Relaxed structures from a DFT study of Sc in place of Al paired with Sc in place of Al at the 180° domain wall on (21-30) in wurtzite AlN

They can include metastable forms and reference structures, such as a clean host or a free molecule. Learned potentials proposed many of the starting structures, and made any amorphous part.

The defect with the wall at one place (Al106N108Sc2), relaxed in r2SCAN+rVV10:
216
Lattice="9.9454 0 0 0 8.2116 0 -0.0002 2.931 27.5021" pbc="T T T"
N 2.645 0.241 0.374
N 7.617 0.241 0.375
Al 4.559 0.252 0.38
Al 9.53 0.252 0.38
N 0.157 1.982 0.712
Al 2.071 1.969 0.714
N 5.131 1.982 0.712
Al 7.044 1.97 0.715
N 2.641 5.529 1.393
Al 4.56 5.53 1.402
N 7.613 5.528 1.394
Al 9.531 5.53 1.402
N 0.171 7.277 1.705
Al 2.056 7.272 1.696
N 5.144 7.278 1.705
Al 7.029 7.272 1.697
N 2.655 2.592 2.378
Al 4.543 2.589 2.376
N 7.627 2.592 2.382
Al 9.515 2.589 2.375
N 0.168 4.34 2.719
Al 2.058 4.346 2.711
N 5.141 4.34 2.72
Al 7.031 4.346 2.714
N 2.649 7.868 3.389
Al 4.545 7.869 3.396
N 7.622 7.868 3.392
Al 9.517 7.869 3.395
N 0.163 1.414 3.724
Al 2.059 1.413 3.723
N 5.136 1.414 3.727
Al 7.032 1.413 3.73
N 2.65 4.932 4.403
Al 4.545 4.931 4.409
N 7.622 4.932 4.408
Al 9.517 4.931 4.408
N 0.162 6.689 4.738
Al 2.061 6.69 4.736
N 5.136 6.689 4.74
Al 7.033 6.691 4.741
N 2.65 2.005 5.405
Al 4.546 2.001 5.415
N 7.621 2.003 5.418
Al 9.517 2.002 5.411
N 0.162 3.758 5.755
Al 2.059 3.76 5.751
N 5.135 3.758 5.758
Al 7.032 3.76 5.758
N 2.649 7.278 6.425
Al 4.545 7.278 6.43
N 7.62 7.278 6.433
Al 9.517 7.277 6.427
Al 2.057 0.826 6.743
N 0.16 0.824 6.753
N 5.137 0.824 6.762
Al 7.031 0.826 6.765
Al 4.545 4.347 7.447
N 7.62 4.347 7.449
Al 9.517 4.348 7.444
N 2.649 4.351 7.439
N 0.163 6.105 7.779
Al 2.06 6.107 7.779
N 5.133 6.106 7.785
Al 7.031 6.106 7.785
N 2.65 1.418 8.414
Al 4.544 1.413 8.448
Al 9.513 1.417 8.437
N 7.62 1.415 8.455
N 0.161 3.168 8.789
Al 2.059 3.166 8.777
N 5.134 3.17 8.798
Al 7.029 3.171 8.798
N 2.642 6.702 9.476
Al 4.543 6.695 9.477
N 7.625 6.692 9.476
Al 9.52 6.694 9.469
N 0.154 8.462 9.784
Al 2.054 8.475 9.765
N 5.145 8.451 9.799
Al 7.033 8.451 9.804
N 2.647 3.762 10.455
Al 4.541 3.761 10.486
N 7.622 3.755 10.491
Al 9.515 3.75 10.479
N 0.152 5.502 10.813
Al 2.052 5.494 10.805
N 5.146 5.516 10.818
Al 7.033 5.514 10.823
N 2.698 9.15 11.374
N 7.587 9.039 11.512
Al 9.497 9.046 11.472
Al 4.566 9.073 11.474
Al 2.057 2.622 11.827
N 0.153 2.593 11.854
N 5.143 2.61 11.858
Al 7.032 2.597 11.854
N 2.698 5.926 12.499
Al 4.566 6.051 12.523
N 7.586 6.098 12.531
Al 9.494 6.09 12.498
N 0.126 7.832 12.749
Sc 2.182 7.86 12.86
N 5.03 7.865 12.877
Al 6.974 7.859 12.863
N 2.652 3.143 13.555
Al 4.539 3.171 13.558
N 7.626 3.17 13.556
Al 9.519 3.204 13.555
Al 2.052 4.891 13.909
N 5.152 4.918 13.91
Al 7.034 4.925 13.908
N 0.156 4.962 13.89
N 7.477 8.441 14.58
Al 4.548 8.466 14.644
Sc 9.541 8.453 14.622
N 2.659 8.492 14.765
N 5.097 2.016 14.912
Al 7.005 2.006 14.89
N 0.195 2.146 14.937
Al 2.102 2.037 14.955
N 2.649 5.506 15.581
Al 4.559 5.525 15.581
N 7.615 5.519 15.585
Al 9.536 5.501 15.607
Al 7.006 7.239 15.935
Al 2.103 7.231 16.013
N 5.104 7.255 15.955
N 0.206 7.165 16.062
Al 0.278 2.624 16.731
N 2.187 2.607 16.738
Al 5.222 2.6 16.699
N 7.136 2.578 16.678
N 4.668 4.336 17.034
Al 7.707 4.309 17.032
Al 2.757 4.329 17.051
N 9.613 4.324 17.061
Al 5.221 7.867 17.731
N 7.144 7.861 17.707
Al 0.281 7.856 17.779
N 2.196 7.873 17.773
Al 2.771 9.62 18.039
N 4.654 9.622 18.029
Al 7.732 9.609 18.007
N 9.623 9.613 18.026
Al 0.27 4.94 18.713
N 2.163 4.945 18.716
Al 5.25 4.933 18.705
N 7.135 4.932 18.704
Al 7.729 6.689 19.041
Al 2.768 6.689 19.076
N 4.655 6.681 19.059
N 9.616 6.681 19.084
Al 0.272 10.211 19.727
N 2.168 10.213 19.73
Al 5.25 10.211 19.722
N 7.146 10.207 19.709
Al 2.756 3.757 20.062
N 4.654 3.756 20.055
Al 7.732 3.754 20.053
N 9.628 3.756 20.061
Al 5.248 7.275 20.745
N 7.14 7.276 20.737
Al 0.271 7.274 20.76
N 2.167 7.276 20.759
Al 2.757 9.037 21.077
N 4.655 9.035 21.07
Al 7.73 9.035 21.066
N 9.627 9.035 21.074
Al 5.243 4.342 21.746
N 7.14 4.342 21.743
Al 0.27 4.342 21.751
N 2.167 4.345 21.751
Al 2.758 6.1 22.097
N 4.655 6.098 22.089
Al 7.729 6.1 22.085
N 9.624 6.096 22.097
Al 0.269 9.623 22.766
N 2.167 9.624 22.767
Al 5.242 9.622 22.762
N 7.14 9.623 22.759
Al 2.758 3.17 23.096
N 4.654 3.169 23.096
Al 7.73 3.17 23.092
N 9.625 3.169 23.099
Al 0.27 6.688 23.78
N 2.167 6.687 23.782
Al 5.244 6.688 23.775
N 7.139 6.687 23.774
Al 2.758 8.444 24.11
N 4.654 8.445 24.111
Al 7.731 8.444 24.105
N 9.626 8.445 24.113
Al 0.271 3.755 24.791
N 2.162 3.761 24.785
Al 5.245 3.755 24.789
N 7.134 3.76 24.782
Al 2.76 5.511 25.13
N 4.649 5.509 25.122
Al 7.732 5.512 25.127
N 9.62 5.508 25.125
Al 0.274 9.04 25.807
N 2.159 9.035 25.799
Al 5.247 9.04 25.806
N 7.132 9.034 25.796
Al 2.744 10.782 26.102
N 4.662 10.784 26.109
Al 7.715 10.782 26.1
N 9.634 10.784 26.11
Al 0.258 6.131 26.789
N 2.172 6.119 26.793
Al 5.232 6.131 26.788
N 7.145 6.119 26.791
Al 2.745 7.848 27.123
Al 7.717 7.849 27.122
N 4.658 7.859 27.128
N 9.63 7.859 27.128

The defect with the wall at one place (Al106N108Sc2), relaxed in r2SCAN+rVV10:
216
Lattice="9.9454 0 0 0 8.2116 0 -0.0002 2.931 27.5021" pbc="T T T"
N 2.645 0.241 0.375
N 7.617 0.241 0.375
Al 4.559 0.252 0.38
Al 9.53 0.252 0.381
N 0.158 1.982 0.711
Al 2.072 1.97 0.713
N 5.131 1.982 0.711
Al 7.044 1.97 0.715
N 2.641 5.529 1.393
Al 4.56 5.53 1.402
N 7.613 5.528 1.395
Al 9.532 5.53 1.402
N 0.171 7.277 1.705
Al 2.056 7.272 1.696
N 5.144 7.278 1.706
Al 7.029 7.272 1.698
N 2.655 2.592 2.378
Al 4.544 2.589 2.376
N 7.627 2.591 2.382
Al 9.515 2.589 2.375
N 0.168 4.34 2.719
Al 2.059 4.346 2.711
N 5.141 4.34 2.72
Al 7.031 4.346 2.715
N 2.649 7.867 3.389
Al 4.545 7.869 3.396
N 7.622 7.867 3.393
Al 9.517 7.869 3.395
N 0.163 1.414 3.724
Al 2.06 1.413 3.723
N 5.137 1.414 3.727
Al 7.032 1.413 3.73
N 2.65 4.932 4.403
Al 4.545 4.931 4.41
N 7.622 4.931 4.409
Al 9.517 4.931 4.408
N 0.163 6.689 4.738
Al 2.061 6.689 4.737
N 5.136 6.689 4.741
Al 7.034 6.69 4.741
N 2.651 2.005 5.405
Al 4.546 2.001 5.415
N 7.622 2.002 5.418
Al 9.517 2.002 5.411
N 0.163 3.757 5.756
Al 2.06 3.76 5.752
N 5.136 3.758 5.759
Al 7.032 3.759 5.759
N 2.649 7.277 6.426
Al 4.546 7.277 6.431
N 7.621 7.277 6.434
Al 9.518 7.276 6.428
Al 2.057 0.825 6.743
N 0.161 0.824 6.753
N 5.138 0.824 6.761
Al 7.032 0.825 6.765
Al 4.545 4.346 7.448
Al 9.518 4.346 7.445
N 2.649 4.35 7.44
N 7.621 4.346 7.451
N 0.164 6.104 7.78
Al 2.06 6.106 7.78
N 5.133 6.105 7.786
Al 7.031 6.104 7.787
N 2.651 1.418 8.412
Al 4.545 1.413 8.448
Al 9.514 1.416 8.437
N 7.621 1.415 8.455
N 0.162 3.167 8.79
Al 2.06 3.166 8.779
N 5.135 3.169 8.8
Al 7.03 3.17 8.801
N 2.643 6.701 9.478
Al 4.545 6.694 9.478
N 7.626 6.691 9.478
Al 9.521 6.692 9.47
Al 7.034 8.45 9.803
N 0.155 8.461 9.782
Al 2.055 8.475 9.763
N 5.147 8.45 9.797
Al 9.516 3.748 10.482
N 2.648 3.761 10.457
Al 4.543 3.76 10.489
N 7.623 3.753 10.495
N 0.153 5.5 10.815
Al 2.053 5.493 10.807
N 5.146 5.515 10.821
Al 7.034 5.513 10.825
N 2.701 9.151 11.369
N 7.588 9.037 11.511
Al 9.497 9.045 11.469
Al 4.567 9.073 11.471
Al 2.06 2.621 11.831
N 0.154 2.59 11.857
N 5.145 2.608 11.861
Al 7.035 2.595 11.861
N 2.698 5.926 12.503
Al 4.568 6.049 12.529
N 7.586 6.098 12.535
Al 9.496 6.086 12.502
N 0.129 7.83 12.741
Sc 2.185 7.863 12.853
N 5.03 7.866 12.873
Al 6.973 7.861 12.862
N 2.649 3.135 13.56
Al 4.542 3.169 13.559
N 7.624 3.163 13.563
Al 9.523 3.205 13.556
Al 2.053 4.888 13.907
N 5.146 4.92 13.918
Al 7.035 4.922 13.905
N 0.151 4.964 13.899
N 7.474 8.442 14.578
Sc 9.543 8.447 14.607
Al 4.553 8.458 14.638
N 2.656 8.494 14.756
N 5.117 2.017 14.937
Al 6.998 2.011 14.933
Al 2.081 2.043 14.987
N 0.21 2.149 14.962
N 2.655 5.492 15.606
Al 4.539 5.502 15.615
N 7.628 5.506 15.604
Al 9.518 5.488 15.639
N 5.097 7.247 15.948
Al 7.004 7.241 15.925
Al 2.103 7.239 16.003
N 0.198 7.17 16.052
Al 4.559 2.622 16.622
N 7.611 2.59 16.607
Al 9.527 2.633 16.638
N 2.655 2.628 16.655
Al 7.047 4.327 16.946
N 0.149 4.343 16.991
Al 2.062 4.342 16.969
N 5.139 4.346 16.955
Al 5.221 7.868 17.721
N 7.137 7.852 17.7
Al 0.278 7.862 17.77
N 2.189 7.869 17.765
N 4.671 9.607 18.045
Al 7.711 9.583 18.041
N 9.629 9.599 18.047
Al 2.757 9.603 18.063
Al 5.235 4.941 18.735
N 7.155 4.935 18.724
N 2.174 4.951 18.743
Al 0.254 4.951 18.757
Al 7.73 6.683 19.037
Al 2.769 6.684 19.07
N 4.652 6.685 19.055
N 9.612 6.69 19.082
Al 0.273 10.212 19.718
N 2.163 10.218 19.729
Al 5.25 10.211 19.715
N 7.139 10.209 19.715
Al 7.733 3.754 20.049
Al 2.759 3.761 20.055
N 4.651 3.752 20.055
N 9.621 3.75 20.065
Al 5.247 7.28 20.743
N 7.14 7.279 20.733
Al 0.272 7.281 20.759
N 2.168 7.281 20.755
Al 2.757 9.039 21.078
N 4.654 9.039 21.07
Al 7.731 9.035 21.071
N 9.627 9.04 21.076
Al 5.244 4.341 21.747
N 7.139 4.341 21.742
Al 0.271 4.341 21.755
N 2.167 4.344 21.75
Al 2.757 6.101 22.093
N 4.654 6.099 22.085
Al 7.727 6.1 22.081
N 9.624 6.098 22.093
Al 0.269 9.625 22.766
N 2.167 9.626 22.767
Al 5.242 9.623 22.762
N 7.14 9.624 22.761
Al 2.758 3.172 23.096
N 4.653 3.17 23.096
Al 7.73 3.171 23.092
N 9.625 3.17 23.1
Al 0.27 6.688 23.778
N 2.166 6.688 23.78
Al 5.243 6.689 23.773
N 7.139 6.687 23.772
Al 2.758 8.444 24.109
N 4.654 8.445 24.11
Al 7.73 8.444 24.105
N 9.626 8.445 24.113
Al 0.271 3.756 24.792
N 2.162 3.762 24.785
Al 5.244 3.755 24.789
N 7.134 3.761 24.782
Al 2.76 5.512 25.129
N 4.649 5.51 25.121
Al 7.732 5.512 25.125
N 9.62 5.51 25.124
Al 0.274 9.041 25.807
N 2.159 9.035 25.799
Al 5.247 9.04 25.805
N 7.132 9.035 25.797
Al 2.744 10.782 26.102
N 4.662 10.784 26.108
Al 7.715 10.782 26.101
N 9.634 10.784 26.11
Al 0.258 6.132 26.789
N 2.172 6.12 26.791
Al 5.232 6.131 26.788
N 7.145 6.119 26.79
Al 2.745 7.849 27.123
Al 7.717 7.849 27.123
N 4.659 7.86 27.128
N 9.63 7.86 27.128
